Relaxed structures: MgTiAu4

In MgTiAu4, every Au atom was replaced by Cu or Ag. Each began in the structure of MgTiAu4, and the atoms and the lattice relaxed within its symmetry.

MgTiCu4 (Cmmm), relaxed in PBEsol:
{"group": "Cmmm", "cell": {"a": 4.402, "b": 8.084, "c": 4.418}, "sites": [["Cu", "4i", 0, 0.3299, 0], ["Cu", "4j", 0, 0.1731, 0.5], ["Mg", "2a", 0, 0, 0], ["Ti", "2c", 0, 0.5, 0.5]]}

MgTiCu4 (Cmmm), relaxed in r2SCAN+SOC:
{"group": "Cmmm", "cell": {"a": 4.411, "b": 8.153, "c": 4.427}, "sites": [["Cu", "4i", 0, 0.3294, 0], ["Cu", "4j", 0, 0.1729, 0.5], ["Mg", "2a", 0, 0, 0], ["Ti", "2c", 0, 0.5, 0.5]]}

MgTiCu4 (Cmmm), relaxed in HSE06:
{"group": "Cmmm", "cell": {"a": 4.452, "b": 8.187, "c": 4.476}, "sites": [["Cu", "4i", 0, 0.3306, 0], ["Cu", "4j", 0, 0.1722, 0.5], ["Mg", "2a", 0, 0, 0], ["Ti", "2c", 0, 0.5, 0.5]]}

MgTiCu4 (Cmmm), held on the lattice of MgTiAu4, relaxed in r2SCAN:
{"group": "Cmmm", "cell": {"a": 4.841, "b": 8.676, "c": 4.863}, "sites": [["Cu", "4i", 0, 0.3368, 0], ["Cu", "4j", 0, 0.1802, 0.5], ["Mg", "2a", 0, 0, 0], ["Ti", "2c", 0, 0.5, 0.5]]}

MgTiCu4 (Cmmm), held on the lattice of MgTiAu4, relaxed in PBEsol:
{"group": "Cmmm", "cell": {"a": 4.808, "b": 8.619, "c": 4.828}, "sites": [["Cu", "4i", 0, 0.3363, 0], ["Cu", "4j", 0, 0.1808, 0.5], ["Mg", "2a", 0, 0, 0], ["Ti", "2c", 0, 0.5, 0.5]]}

MgTiCu4 (Cmmm), held on the lattice of MgTiAu4, relaxed in r2SCAN+SOC:
{"group": "Cmmm", "cell": {"a": 4.83, "b": 8.649, "c": 4.851}, "sites": [["Cu", "4i", 0, 0.3365, 0], ["Cu", "4j", 0, 0.1795, 0.5], ["Mg", "2a", 0, 0, 0], ["Ti", "2c", 0, 0.5, 0.5]]}

MgTiCu4 (Cmmm), held on the lattice of MgTiAu4, relaxed in HSE06:
{"group": "Cmmm", "cell": {"a": 4.823, "b": 8.704, "c": 4.85}, "sites": [["Cu", "4i", 0, 0.3364, 0], ["Cu", "4j", 0, 0.1766, 0.5], ["Mg", "2a", 0, 0, 0], ["Ti", "2c", 0, 0.5, 0.5]]}
